Relaxed point defects in Co2Ga (Pnma)

Each is one defect in a periodic cell, named by the atoms that it adds and removes. Nearby atoms may have rearranged, and its site needn't be the most stable one. Unless it was free, the lattice is the bulk crystal's, which may come from another functional.

One Co vacancy (Co47Ga24, net moment 70.8 μB), relaxed in r2SCAN:
71
Lattice="5.107 3.6824 -7.6097 0 7.3648 -15.2193 0 7.3648 7.6097" pbc="T T T"
Co 4.351 10.093 -19.631
Ga 3.516 11.968 -18.317
Co 4.648 10.096 -17.07
Co 4.647 13.838 -17.064
Ga 0.795 8.291 -15.938
Co 3.273 8.282 -15.798
Co 3.309 11.96 -15.829
Co 1.831 10.126 -14.616
Ga 4.315 10.13 -14.503
Ga 4.318 13.795 -14.51
Co 0.453 8.292 -13.377
Co 3.006 8.292 -13.252
Co 3.009 11.948 -13.259
Co 3.007 15.632 -13.268
Ga 1.694 6.552 -12.053
Ga 1.697 10.029 -12.055
Ga 1.76 13.797 -12.131
Co 4.37 6.453 -11.991
Co 4.372 10.122 -11.992
Co 4.388 13.806 -12.005
Co 0.729 11.949 -10.835
Ga 3.319 8.289 -10.679
Ga 3.339 11.972 -10.702
Ga 3.341 15.637 -10.697
Co 2.112 6.419 -9.557
Co 2.112 10.157 -9.552
Co 2.083 13.811 -9.558
Co 4.65 6.443 -9.453
Co 4.652 10.129 -9.45
Co 4.643 13.812 -9.462
Ga 0.802 8.284 -8.477
Ga 0.795 4.596 -8.326
Ga 0.796 11.982 -8.322
Co 3.28 4.598 -8.184
Co 3.258 8.288 -8.21
Co 3.284 11.983 -8.18
Co 1.82 6.462 -7.041
Co 1.814 10.111 -7.039
Co 1.829 13.819 -6.994
Ga 4.307 6.454 -6.9
Ga 4.308 10.122 -6.893
Ga 4.314 13.819 -6.879
Co 0.467 4.609 -5.761
Co 0.463 8.279 -5.772
Co 0.464 11.97 -5.764
Co 3.01 8.299 -5.661
Co 3.025 4.609 -5.634
Co 3 11.983 -5.64
Ga 1.759 2.772 -4.52
Ga 1.76 6.438 -4.527
Ga 1.759 10.132 -4.527
Co 4.355 6.48 -4.408
Co 4.388 10.125 -4.391
Co 0.719 4.605 -3.219
Co 0.72 8.283 -3.223
Co 0.732 11.987 -3.232
Ga 3.34 8.296 -3.089
Ga 3.338 11.965 -3.092
Co 2.106 2.777 -1.971
Co 2.107 6.425 -1.975
Co 2.083 10.126 -1.957
Co 4.64 10.127 -1.851
Ga 0.805 4.598 -0.721
Ga 0.793 8.284 -0.717
Co 3.27 8.288 -0.583
Co 1.832 6.433 0.578
Co 1.833 10.127 0.59
Ga 4.315 10.125 0.715
Co 0.457 8.287 1.847
Co 0.467 4.596 1.85
Co 0.718 8.287 4.384
